Relaxed structures: CsIF

Films of CsIF with (110) faces were cut to different thicknesses. Each has the bulk's composition, and bare surfaces. Indices refer to the conventional cell of the ordered crystal (I4/mmm). The in-plane lattice was held at the bulk's, and all atoms relaxed.

CsIF (I4/mmm), relaxed in PBEsol+D3 (SIESTA):
{"group": "I4/mmm", "cell": {"a": 4.31, "c": 21.127}, "sites": [["Cs", "4e", 0, 0, 0.1763], ["F", "4e", 0, 0, 0.3124], ["I", "4e", 0, 0, 0.4343]]}

The (110) surface of CsIF (I4/mmm), 6.2 Å film, relaxed in HSE06 (our DFT code):
12
Lattice="6.3082 0 0 -3.1541 10.6626 0 0 0 16.0851" pbc="T T F"
I 0 1.37 6.314
I 3.154 9.293 6.314
Cs 3.154 3.797 6.508
Cs 0 6.866 6.508
F 0 3.981 6.679
F 3.154 6.682 6.679
F 3.154 3.981 9.406
F 0 6.682 9.406
Cs 0 3.797 9.577
Cs 3.154 6.866 9.577
I 3.154 1.37 9.771
I 0 9.293 9.771

The (110) surface of CsIF (I4/mmm), 6.2 Å film, relaxed in PBEsol (our DFT code):
12
Lattice="6.1695 0 0 -3.0847 10.4787 0 0 0 16.0851" pbc="T T F"
I 0 1.388 6.403
I 3.085 9.091 6.403
Cs 3.085 3.695 6.524
Cs 0 6.784 6.524
F 0 3.935 6.699
F 3.085 6.544 6.699
F 3.085 3.935 9.386
F 0 6.544 9.386
Cs 0 3.695 9.561
Cs 3.085 6.784 9.561
I 3.085 1.388 9.682
I 0 9.091 9.682

The (110) surface of CsIF (I4/mmm), 6.2 Å film, relaxed in r2SCAN (our DFT code):
12
Lattice="6.2165 0 0 -3.1083 10.6994 0 0 0 16.0851" pbc="T T F"
I 0 1.388 6.365
I 3.108 9.311 6.365
Cs 3.108 3.811 6.508
Cs 0 6.889 6.508
F 0 4.002 6.684
F 3.108 6.698 6.684
F 3.108 4.002 9.401
F 0 6.698 9.401
Cs 0 3.811 9.577
Cs 3.108 6.889 9.577
I 3.108 1.388 9.72
I 0 9.311 9.72

The (110) surface of CsIF (I4/mmm), 6.2 Å film, relaxed in PBEsol+D3 (SIESTA):
12
Lattice="6.0942 0 0 -3.0471 10.5655 0 0 0 16.0851" pbc="T T F"
I 0 1.402 6.427
I 3.047 9.163 6.427
Cs 3.047 3.756 6.495
Cs 0 6.809 6.495
F 0 3.965 6.712
F 3.047 6.601 6.712
F 3.047 3.965 9.373
F 0 6.601 9.373
Cs 0 3.756 9.59
Cs 3.047 6.809 9.59
I 3.047 1.402 9.658
I 0 9.163 9.658

The (110) surface of CsIF (I4/mmm), 9.3 Å film, relaxed in HSE06 (our DFT code):
18
Lattice="6.3082 0 0 -3.1541 10.6626 0 0 0 19.1701" pbc="T T F"
I 0 1.371 6.22
I 3.154 9.292 6.22
Cs 3.154 3.825 6.513
Cs 0 6.838 6.513
F 0 3.987 6.606
F 3.154 6.675 6.606
I 3.154 1.361 9.585
Cs 0 3.702 9.585
F 3.154 3.971 9.585
F 0 6.692 9.585
Cs 3.154 6.96 9.585
I 0 9.302 9.585
F 0 3.987 12.564
F 3.154 6.675 12.564
Cs 3.154 3.825 12.657
Cs 0 6.838 12.657
I 0 1.371 12.95
I 3.154 9.292 12.95

The (110) surface of CsIF (I4/mmm), 9.3 Å film, relaxed in PBEsol (our DFT code):
18
Lattice="6.1695 0 0 -3.0847 10.4787 0 0 0 19.1701" pbc="T T F"
I 0 1.389 6.343
I 3.085 9.089 6.343
Cs 3.085 3.719 6.562
F 0 3.938 6.649
F 3.085 6.541 6.649
Cs 0 6.76 6.562
I 3.085 1.376 9.585
Cs 0 3.61 9.585
F 3.085 3.927 9.585
F 0 6.551 9.585
Cs 3.085 6.868 9.585
I 0 9.102 9.585
F 0 3.938 12.521
F 3.085 6.541 12.521
Cs 3.085 3.719 12.608
Cs 0 6.76 12.608
I 0 1.389 12.827
I 3.085 9.089 12.827

The (110) surface of CsIF (I4/mmm), 9.3 Å film, relaxed in r2SCAN (our DFT code):
18
Lattice="6.2165 0 0 -3.1083 10.6994 0 0 0 19.1701" pbc="T T F"
I 0 1.389 6.284
I 3.108 9.31 6.284
Cs 3.108 3.835 6.541
Cs 0 6.864 6.541
F 0 4.005 6.625
F 3.108 6.695 6.625
I 3.108 1.376 9.585
Cs 0 3.724 9.585
F 3.108 3.997 9.585
F 0 6.703 9.585
Cs 3.108 6.975 9.585
I 0 9.323 9.585
F 0 4.005 12.545
F 3.108 6.695 12.545
Cs 3.108 3.835 12.629
Cs 0 6.864 12.629
I 0 1.389 12.886
I 3.108 9.31 12.886

The (110) surface of CsIF (I4/mmm), 9.3 Å film, relaxed in PBEsol+D3 (SIESTA):
18
Lattice="6.0942 0 0 -3.0471 10.5655 0 0 0 19.1701" pbc="T T F"
I 0 1.404 6.37
I 3.047 9.162 6.37
Cs 3.047 3.771 6.554
Cs 0 6.795 6.554
F 0 3.969 6.652
F 3.047 6.597 6.652
I 3.047 1.388 9.585
Cs 0 3.674 9.585
F 3.047 3.96 9.585
F 0 6.605 9.585
Cs 3.047 6.891 9.585
I 0 9.178 9.585
F 0 3.969 12.518
F 3.047 6.597 12.518
Cs 3.047 3.771 12.617
Cs 0 6.795 12.617
I 0 1.404 12.801
I 3.047 9.162 12.801

The (110) surface of CsIF (I4/mmm), 12.3 Å film, relaxed in HSE06 (our DFT code):
24
Lattice="6.3082 0 0 -3.1541 10.6626 0 0 0 22.2552" pbc="T T F"
I 0 1.37 6.194
I 3.154 9.292 6.194
Cs 3.154 3.823 6.463
Cs 0 6.84 6.463
F 0 3.986 6.594
F 3.154 6.677 6.594
I 3.154 1.362 9.51
F 3.154 3.976 9.497
F 0 6.687 9.497
I 0 9.301 9.51
Cs 0 3.742 9.557
Cs 3.154 6.921 9.557
I 0 1.362 12.746
Cs 3.154 3.742 12.698
Cs 0 6.921 12.698
I 3.154 9.301 12.746
F 0 3.976 12.758
F 3.154 6.687 12.758
F 3.154 3.986 15.661
F 0 6.677 15.661
Cs 0 3.823 15.792
Cs 3.154 6.84 15.792
I 3.154 1.37 16.061
I 0 9.292 16.061

The (110) surface of CsIF (I4/mmm), 12.3 Å film, relaxed in PBEsol (our DFT code):
24
Lattice="6.1695 0 0 -3.0847 10.4787 0 0 0 22.2552" pbc="T T F"
I 0 1.389 6.359
I 3.085 9.09 6.359
Cs 3.085 3.718 6.546
Cs 0 6.761 6.546
F 0 3.937 6.675
F 3.085 6.542 6.675
I 3.085 1.377 9.549
F 3.085 3.93 9.532
F 0 6.549 9.532
I 0 9.101 9.549
Cs 0 3.645 9.595
Cs 3.085 6.834 9.595
I 0 1.377 12.707
Cs 3.085 3.645 12.66
F 0 3.93 12.723
F 3.085 6.549 12.723
Cs 0 6.834 12.66
I 3.085 9.101 12.707
F 3.085 3.937 15.58
F 0 6.542 15.58
Cs 0 3.718 15.71
Cs 3.085 6.761 15.71
I 3.085 1.389 15.896
I 0 9.09 15.896

The (110) surface of CsIF (I4/mmm), 12.3 Å film, relaxed in r2SCAN (our DFT code):
24
Lattice="6.2165 0 0 -3.1083 10.6994 0 0 0 22.2552" pbc="T T F"
I 0 1.389 6.287
I 3.108 9.311 6.287
Cs 3.108 3.835 6.511
Cs 0 6.864 6.511
F 0 4.004 6.641
F 3.108 6.695 6.641
I 3.108 1.377 9.53
F 3.108 3.998 9.525
F 0 6.701 9.525
I 0 9.322 9.53
Cs 0 3.761 9.59
Cs 3.108 6.939 9.59
I 0 1.377 12.725
Cs 3.108 3.761 12.666
F 0 3.998 12.73
F 3.108 6.701 12.73
Cs 0 6.939 12.666
I 3.108 9.322 12.725
F 3.108 4.004 15.614
F 0 6.695 15.614
Cs 0 3.835 15.744
Cs 3.108 6.864 15.744
I 3.108 1.389 15.968
I 0 9.311 15.968

The (110) surface of CsIF (I4/mmm), 12.3 Å film, relaxed in PBEsol+D3 (SIESTA):
24
Lattice="6.0942 0 0 -3.0471 10.5655 0 0 0 22.2552" pbc="T T F"
I 0 1.403 6.405
I 3.047 9.163 6.405
Cs 3.047 3.772 6.553
Cs 0 6.794 6.553
F 0 3.967 6.698
F 3.047 6.598 6.698
F 3.047 3.962 9.537
F 0 6.603 9.537
I 3.047 1.388 9.559
Cs 0 3.705 9.618
Cs 3.047 6.861 9.618
I 0 9.178 9.559
Cs 3.047 3.705 12.637
Cs 0 6.861 12.637
I 0 1.388 12.696
F 0 3.962 12.718
F 3.047 6.603 12.718
I 3.047 9.178 12.696
F 3.047 3.967 15.557
F 0 6.598 15.557
Cs 0 3.772 15.702
Cs 3.047 6.794 15.702
I 3.047 1.403 15.85
I 0 9.163 15.85
